Relaxed structures from a DFT study of one Na atom on free-standing monolayer 1H-MoS2 with two neighbouring S vacancies in the upper face

They can include metastable forms and reference structures, such as a clean host or a free molecule. Learned potentials proposed many of the starting structures, and made any amorphous part.

A slab (Mo27NaS52, net moment 1 μB), relaxed in r2SCAN+rVV10:
80
Lattice="14.2758 8.2421 0 -14.2758 8.2421 0 0 0 17" pbc="T T F"
S -0.829 1.375 6.304
S 0.771 15.095 6.322
S 0.8 4.122 6.422
S -2.403 4.153 6.416
S -10.298 6.87 6.42
S 11.929 6.893 6.411
S -11.861 9.599 6.371
S 10.27 9.609 6.425
S 2.358 12.344 6.443
S -5.562 4.121 6.495
S 3.973 4.1 6.525
S -7.137 6.879 6.51
S -3.976 6.886 6.512
S -0.796 6.884 6.492
S 2.386 6.854 6.516
S 5.554 6.851 6.542
S 8.732 6.862 6.519
S -8.725 9.626 6.524
S -5.552 9.632 6.542
S -2.38 9.63 6.524
S 0.788 9.611 6.511
S 3.962 9.598 6.518
S 7.13 9.6 6.514
S 5.559 12.345 6.488
S -7.134 12.362 6.547
S -3.948 12.378 6.527
S -0.776 12.363 6.464
Mo 0.77 2.175 7.852
Mo -2.382 2.269 7.887
Mo -11.972 7.747 7.887
Mo 13.552 7.84 7.857
Mo -3.966 5.029 8.038
Mo -0.803 5.005 7.993
Mo 2.366 4.998 8.047
Mo -8.752 7.781 8.046
Mo 10.372 7.809 8.017
Mo 8.734 10.528 8.045
Mo -2.315 13.332 8.032
Mo 0.804 13.349 7.952
Mo 3.938 13.287 7.997
Mo -7.147 5.037 8.053
Mo 5.545 5.019 8.098
Mo -5.557 7.787 8.082
Mo -2.377 7.786 8.067
Mo 0.791 7.773 8.063
Mo 3.96 7.772 8.085
Mo 7.152 7.781 8.083
Mo -10.358 10.491 8.053
Mo -7.147 10.53 8.098
Mo 2.369 10.541 8.054
Mo 5.548 10.528 8.065
Mo -3.951 10.55 8.09
Mo -0.78 10.552 8.065
Mo -5.53 13.289 8.089
S -2.342 4.034 9.536
S 0.731 3.958 9.505
S -10.444 6.871 9.526
S 12.112 7.005 9.536
S -12.121 9.455 9.537
S -5.549 4.117 9.6
S 3.921 4.074 9.624
S -3.959 6.849 9.618
S -0.792 6.819 9.592
S 2.359 6.829 9.621
S -7.171 6.864 9.616
S 5.555 6.864 9.644
S 8.792 6.896 9.613
S -8.775 9.592 9.625
S -5.546 9.619 9.645
S -2.359 9.627 9.631
S 0.796 9.619 9.618
S 3.952 9.628 9.624
S 7.153 9.624 9.622
S 10.415 9.62 9.559
S -3.901 12.413 9.62
S 2.341 12.448 9.556
S 5.515 12.383 9.59
S -0.723 12.464 9.572
S -7.128 12.366 9.651
Na -0.845 1.667 10.696

A slab (Mo27NaS52, net moment 1 μB), relaxed in r2SCAN+rVV10:
80
Lattice="14.2758 8.2421 0 -14.2758 8.2421 0 0 0 17" pbc="T T F"
S -0.82 1.386 6.321
S 0.774 15.099 6.305
S 2.38 1.434 6.372
S -2.409 4.135 6.442
S 0.799 4.154 6.419
S -10.309 6.897 6.423
S 11.934 6.908 6.413
S 2.396 12.348 6.414
S -0.823 12.353 6.424
S -5.56 4.142 6.511
S 3.972 4.137 6.525
S 7.137 4.148 6.548
S -7.15 6.904 6.517
S -3.986 6.897 6.518
S -0.807 6.906 6.487
S 2.388 6.887 6.51
S 5.564 6.882 6.543
S 8.745 6.899 6.528
S -5.568 9.65 6.542
S -2.4 9.64 6.514
S 0.786 9.629 6.494
S 3.975 9.62 6.512
S 7.149 9.63 6.524
S -8.741 9.655 6.526
S 10.317 9.653 6.464
S -3.968 12.397 6.52
S 5.562 12.375 6.492
Mo 0.719 2.267 7.887
Mo -12.012 7.844 7.853
Mo 13.568 7.842 7.858
Mo 0.775 13.305 7.885
Mo -2.314 2.289 7.951
Mo -0.802 5.032 7.996
Mo 2.361 5.036 8.046
Mo -8.767 7.814 8.048
Mo 10.387 7.836 8.033
Mo -0.794 10.564 8.044
Mo 2.371 10.557 8.037
Mo -2.329 13.343 8.017
Mo 3.932 13.308 7.993
Mo 3.904 2.291 8.054
Mo -3.964 5.046 8.054
Mo -7.15 5.063 8.063
Mo 5.544 5.052 8.099
Mo 8.742 5.074 8.09
Mo -5.567 7.808 8.086
Mo -2.387 7.806 8.065
Mo 0.787 7.799 8.052
Mo 3.964 7.801 8.081
Mo 7.16 7.81 8.09
Mo -7.158 10.557 8.099
Mo -3.963 10.568 8.084
Mo 5.553 10.555 8.067
Mo 8.747 10.556 8.065
S 2.123 1.283 9.537
S 0.726 4.028 9.527
S -10.485 6.919 9.506
S 12.124 7.011 9.535
S 2.322 12.46 9.536
S -5.549 4.145 9.618
S -2.327 4.07 9.556
S 3.917 4.112 9.625
S -0.796 6.849 9.589
S -7.185 6.893 9.622
S -3.964 6.874 9.624
S 2.357 6.865 9.616
S 5.556 6.894 9.645
S 8.799 6.923 9.621
S -8.79 9.624 9.625
S -5.556 9.643 9.645
S -2.366 9.648 9.622
S 0.79 9.642 9.599
S 10.432 9.65 9.572
S 3.951 9.653 9.618
S 7.156 9.651 9.631
S -3.909 12.431 9.614
S 5.508 12.411 9.592
S -0.737 12.474 9.558
S 7.143 4.151 9.652
Na 1.017 14.935 10.695

A slab (Mo27NaS52, net moment 1 μB), relaxed in r2SCAN+rVV10:
80
Lattice="14.2758 8.2421 0 -14.2758 8.2421 0 0 0 17" pbc="T T F"
Na 13.47 7.783 5.833
S -0.814 1.385 7.862
S 0.808 4.128 7.944
S -10.285 6.876 7.941
S 11.914 6.887 7.947
S -11.852 9.629 7.884
S 0.783 15.106 7.877
S -5.559 4.125 8.026
S -2.401 4.129 7.96
S 3.98 4.117 8.036
S -7.128 6.878 8.034
S -3.969 6.879 8.04
S -0.795 6.877 8.021
S 2.385 6.868 8.036
S 8.724 6.87 8.039
S -8.713 9.629 8.037
S -2.379 9.622 8.047
S 0.791 9.612 8.036
S 3.962 9.609 8.043
S 7.13 9.61 8.039
S 10.286 9.629 7.965
S -3.957 12.369 8.044
S -0.778 12.357 7.986
S 2.361 12.35 7.973
S 5.557 12.355 8.017
S 7.144 4.124 8.062
S 5.553 6.864 8.06
S -5.548 9.625 8.061
Mo 0.789 2.201 9.383
Mo -11.947 7.791 9.397
Mo 13.521 7.828 9.413
Mo -2.362 2.254 9.451
Mo -0.796 4.997 9.525
Mo 10.356 7.815 9.541
Mo -2.327 13.317 9.549
Mo 0.789 13.344 9.478
Mo 3.935 13.297 9.525
Mo -7.144 5.041 9.581
Mo -3.959 5.025 9.57
Mo 2.37 5.011 9.563
Mo 5.549 5.029 9.612
Mo 8.744 5.05 9.606
Mo -8.743 7.787 9.564
Mo -5.552 7.785 9.606
Mo -2.374 7.782 9.593
Mo 0.792 7.776 9.587
Mo 3.959 7.781 9.607
Mo 7.148 7.788 9.604
Mo -10.345 10.506 9.561
Mo -7.141 10.534 9.613
Mo -3.952 10.546 9.609
Mo -0.782 10.55 9.585
Mo 2.369 10.547 9.579
Mo 5.547 10.536 9.591
Mo 8.735 10.532 9.573
S 0.747 3.967 11.031
S -10.442 6.892 11.046
S -2.334 4.027 11.071
S -5.546 4.119 11.132
S 3.927 4.083 11.138
S -3.954 6.848 11.148
S -0.788 6.815 11.12
S 2.362 6.833 11.144
S -7.168 6.869 11.142
S 8.784 6.899 11.136
S 12.078 6.985 11.063
S -12.09 9.49 11.051
S -8.77 9.601 11.139
S 0.794 9.622 11.142
S 3.952 9.634 11.15
S 7.152 9.629 11.148
S 10.409 9.62 11.092
S -3.909 12.408 11.14
S 5.513 12.392 11.117
S -0.735 12.461 11.099
S 2.333 12.456 11.083
S 7.148 4.128 11.167
S 5.553 6.869 11.164
S -5.545 9.62 11.166
S -2.359 9.625 11.153

A slab (Mo27NaS52, net moment 1 μB), relaxed in r2SCAN+rVV10:
80
Lattice="14.2758 8.2421 0 -14.2758 8.2421 0 0 0 17" pbc="T T F"
Na 0.806 0.469 5.838
S -0.828 1.366 7.853
S 0.801 4.126 7.936
S -10.292 6.869 7.935
S 11.916 6.885 7.927
S -11.852 9.633 7.885
S 0.765 15.096 7.864
S -5.561 4.12 8.024
S -2.407 4.122 7.956
S 3.981 4.121 8.029
S -7.133 6.874 8.03
S -3.973 6.876 8.036
S -0.801 6.877 8.014
S 2.384 6.865 8.031
S 8.728 6.868 8.036
S -8.71 9.626 8.031
S -2.383 9.621 8.042
S 0.787 9.609 8.03
S 3.963 9.604 8.038
S 7.133 9.607 8.038
S 10.286 9.624 7.965
S 2.358 12.343 7.965
S 5.556 12.349 8.013
S -3.958 12.37 8.039
S -0.786 12.351 7.978
S 7.145 4.124 8.057
S 5.555 6.863 8.056
S -5.549 9.624 8.057
Mo -2.358 2.249 9.447
Mo 0.775 2.206 9.381
Mo -11.956 7.785 9.39
Mo 13.503 7.809 9.399
Mo -0.802 4.995 9.517
Mo 10.363 7.808 9.538
Mo -2.33 13.321 9.544
Mo 0.782 13.338 9.466
Mo 3.931 13.291 9.518
Mo -7.148 5.038 9.578
Mo -3.963 5.022 9.566
Mo 2.366 5.007 9.556
Mo 5.548 5.028 9.607
Mo 8.743 5.048 9.601
Mo -8.75 7.784 9.558
Mo -5.556 7.783 9.601
Mo -2.378 7.78 9.588
Mo 0.789 7.772 9.581
Mo 3.959 7.778 9.602
Mo 7.15 7.785 9.602
Mo -10.341 10.509 9.552
Mo -7.143 10.532 9.607
Mo -3.954 10.544 9.604
Mo -0.785 10.547 9.58
Mo 2.367 10.542 9.572
Mo 5.547 10.531 9.588
Mo 8.736 10.529 9.574
S 0.74 3.968 11.026
S -10.451 6.888 11.038
S -12.094 9.491 11.039
S -2.336 4.023 11.065
S -5.548 4.117 11.13
S 3.925 4.081 11.132
S -3.957 6.846 11.143
S -0.792 6.812 11.113
S 2.359 6.83 11.137
S -7.174 6.868 11.137
S 8.786 6.895 11.133
S 12.075 6.978 11.066
S -8.773 9.599 11.133
S -2.362 9.624 11.149
S 0.792 9.618 11.135
S 3.95 9.63 11.144
S 7.152 9.625 11.146
S 10.414 9.615 11.089
S -3.91 12.406 11.135
S 5.509 12.388 11.113
S -0.737 12.461 11.093
S 2.327 12.451 11.074
S 7.146 4.125 11.162
S 5.553 6.867 11.16
S -5.548 9.618 11.161

A slab (Mo27NaS52, net moment 1 μB), relaxed in r2SCAN+rVV10:
80
Lattice="14.2758 8.2421 0 -14.2758 8.2421 0 0 0 17" pbc="T T F"
S -0.828 1.374 5.874
S -11.864 9.607 5.93
S 0.766 15.104 5.891
S -5.559 4.124 6.046
S -2.403 4.145 5.982
S 0.789 4.119 5.989
S -10.295 6.866 5.97
S 11.937 6.903 5.97
S 10.287 9.622 5.987
S 2.355 12.348 5.999
S 5.56 12.346 6.038
S -0.776 12.369 6.019
S 3.974 4.107 6.085
S 7.144 4.127 6.098
S -7.135 6.88 6.06
S -3.975 6.891 6.066
S -0.803 6.885 6.051
S 2.379 6.861 6.07
S 5.556 6.858 6.093
S 8.737 6.871 6.07
S -8.726 9.628 6.077
S -5.554 9.637 6.093
S -2.381 9.636 6.077
S 0.785 9.616 6.066
S 3.96 9.601 6.071
S 7.135 9.604 6.064
S -3.95 12.384 6.076
Mo 0.767 2.167 7.416
Mo -11.962 7.75 7.438
Mo 13.545 7.845 7.435
Mo -2.369 2.271 7.468
Mo 3.94 13.285 7.55
Mo 0.802 13.353 7.511
Mo -7.145 5.038 7.603
Mo -3.966 5.033 7.592
Mo -0.816 5.013 7.56
Mo 2.36 5.009 7.598
Mo 8.748 5.054 7.639
Mo -8.75 7.781 7.596
Mo -5.558 7.791 7.633
Mo -2.381 7.794 7.623
Mo 0.786 7.779 7.619
Mo 3.959 7.776 7.638
Mo 7.155 7.788 7.634
Mo 10.371 7.816 7.572
Mo -10.355 10.491 7.606
Mo -7.148 10.536 7.65
Mo 2.368 10.544 7.608
Mo 5.55 10.529 7.615
Mo 8.738 10.531 7.597
Mo -3.954 10.557 7.64
Mo -0.782 10.558 7.619
Mo -2.319 13.334 7.583
Mo 5.556 5.031 7.652
S -2.354 4.039 9.099
S 0.72 3.959 9.056
S -10.438 6.867 9.077
S 12.097 7 9.088
S -12.126 9.44 9.097
S 10.413 9.626 9.116
S 2.342 12.449 9.112
S 5.519 12.383 9.14
S -0.728 12.47 9.129
S -5.548 4.119 9.153
S 3.932 4.088 9.171
S 7.156 4.13 9.202
S -0.8 6.83 9.152
S 2.355 6.836 9.175
S -7.17 6.863 9.167
S -3.963 6.855 9.173
S 5.56 6.876 9.195
S 8.793 6.904 9.166
S -8.773 9.59 9.177
S -5.547 9.624 9.196
S -2.363 9.636 9.184
S 0.793 9.626 9.172
S 3.954 9.632 9.176
S 7.158 9.629 9.173
S -3.902 12.418 9.171
Na 2.325 3.041 11.126

A slab (Mo27NaS52, net moment 1 μB), relaxed in r2SCAN+rVV10:
80
Lattice="14.2758 8.2421 0 -14.2758 8.2421 0 0 0 17" pbc="T T F"
S -0.826 1.393 6.194
S 0.792 15.074 6.192
S 2.382 1.377 6.273
S -2.389 4.135 6.345
S 0.815 4.148 6.306
S 3.993 4.161 6.345
S -10.278 6.877 6.305
S 11.909 6.878 6.295
S -8.678 9.623 6.345
S 2.386 12.35 6.344
S -5.537 4.137 6.416
S 7.162 4.137 6.419
S -7.118 6.882 6.412
S -3.952 6.885 6.425
S -0.779 6.884 6.407
S 2.4 6.882 6.412
S 5.577 6.885 6.425
S 8.744 6.884 6.405
S -5.527 9.632 6.425
S -2.36 9.625 6.422
S 0.813 9.623 6.416
S 3.985 9.623 6.424
S 7.155 9.631 6.422
S 10.317 9.647 6.351
S -3.944 12.375 6.405
S -0.764 12.355 6.35
S 5.571 12.371 6.406
Mo 0.724 2.198 7.742
Mo -12.013 7.772 7.741
Mo 13.625 7.867 7.714
Mo 3.981 2.3 7.825
Mo 0.83 13.331 7.849
Mo -2.317 2.297 7.85
Mo -0.768 5.004 7.913
Mo 2.385 5.008 7.924
Mo -8.748 7.807 7.924
Mo 10.376 7.819 7.907
Mo -2.318 13.32 7.907
Mo 3.948 13.319 7.912
Mo -3.94 5.038 7.965
Mo 5.564 5.041 7.963
Mo -7.129 5.053 7.965
Mo 8.759 5.059 7.964
Mo -5.541 7.799 7.979
Mo -2.358 7.79 7.978
Mo 0.81 7.786 7.965
Mo 3.982 7.789 7.979
Mo 7.17 7.798 7.977
Mo -7.131 10.542 7.963
Mo 8.757 10.547 7.962
Mo -3.94 10.554 7.977
Mo -0.765 10.555 7.962
Mo 2.392 10.556 7.965
Mo 5.566 10.55 7.978
S 0.794 3.942 9.402
S -10.468 6.961 9.401
S 12.104 6.989 9.368
S 0.815 0.473 9.497
S -5.532 4.133 9.52
S -2.305 4.06 9.466
S 3.931 4.059 9.474
S 7.161 4.136 9.516
S -0.767 6.826 9.504
S 2.384 6.833 9.508
S -7.168 6.893 9.508
S -3.946 6.869 9.53
S 5.574 6.869 9.53
S 8.805 6.905 9.503
S -8.799 9.62 9.475
S -5.542 9.638 9.53
S -2.348 9.638 9.528
S 0.811 9.63 9.52
S 3.974 9.635 9.53
S 7.171 9.635 9.527
S 10.432 9.629 9.453
S -3.895 12.418 9.503
S 5.526 12.41 9.504
S -0.722 12.465 9.453
S 2.362 12.461 9.465
Na 2.869 1.668 10.808

A slab (Mo27NaS52, net moment 1 μB), relaxed in r2SCAN+rVV10:
80
Lattice="14.2758 8.2421 0 -14.2758 8.2421 0 0 0 17" pbc="T T F"
Na 0.817 2.385 5.839
S -0.815 1.385 7.835
S -11.844 9.622 7.845
S 0.809 15.081 7.821
S 0.813 4.168 7.928
S -10.268 6.859 7.921
S -2.384 15.1 7.919
S -5.54 4.133 8.045
S -2.386 4.138 7.974
S 4.008 4.139 7.974
S -7.116 6.878 8.037
S -0.78 6.886 8.039
S 2.404 6.886 8.04
S 8.74 6.878 8.036
S -8.685 9.635 7.977
S 0.812 9.621 8.049
S 10.309 9.638 7.976
S -7.112 12.374 8.045
S -3.947 12.366 8.037
S -0.766 12.351 7.98
S 2.389 12.351 7.979
S 5.572 12.367 8.038
S -3.952 6.884 8.054
S 5.576 6.885 8.053
S -5.528 9.627 8.054
S -2.361 9.623 8.056
S 3.985 9.624 8.056
S 7.153 9.627 8.054
Mo -11.989 7.831 9.34
Mo -0.668 16.087 9.336
Mo 0.804 2.163 9.351
Mo -2.333 2.284 9.472
Mo 3.96 2.285 9.472
Mo -0.775 5.001 9.538
Mo 2.399 5.002 9.54
Mo -8.751 7.808 9.541
Mo 10.375 7.809 9.537
Mo -2.323 13.316 9.539
Mo 0.814 13.329 9.477
Mo 3.947 13.317 9.539
Mo -3.941 5.035 9.589
Mo 5.564 5.035 9.588
Mo -7.13 5.052 9.594
Mo -5.544 7.794 9.608
Mo -2.358 7.787 9.609
Mo 0.812 7.782 9.597
Mo 3.982 7.788 9.609
Mo 7.168 7.794 9.607
Mo -7.134 10.539 9.591
Mo -3.942 10.549 9.609
Mo 5.566 10.549 9.609
Mo 8.758 10.54 9.591
Mo -0.767 10.554 9.596
Mo 2.391 10.555 9.596
Mo -5.521 13.294 9.593
S 0.811 3.918 11.002
S -10.474 6.978 11.009
S -2.177 15.223 11.005
S -2.308 4.049 11.089
S 3.933 4.05 11.091
S -5.531 4.13 11.147
S 7.155 4.13 11.146
S -0.766 6.817 11.134
S 2.39 6.819 11.135
S -7.177 6.897 11.135
S 8.802 6.898 11.132
S -13.464 8.698 11.097
S -8.806 9.618 11.091
S 10.431 9.617 11.089
S -3.901 12.412 11.134
S 5.524 12.412 11.135
S -0.729 12.464 11.091
S 2.355 12.464 11.093
S -3.948 6.863 11.159
S 5.573 6.863 11.158
S -5.548 9.632 11.16
S -2.35 9.634 11.161
S 0.812 9.627 11.152
S 3.974 9.634 11.161
S 7.172 9.631 11.159
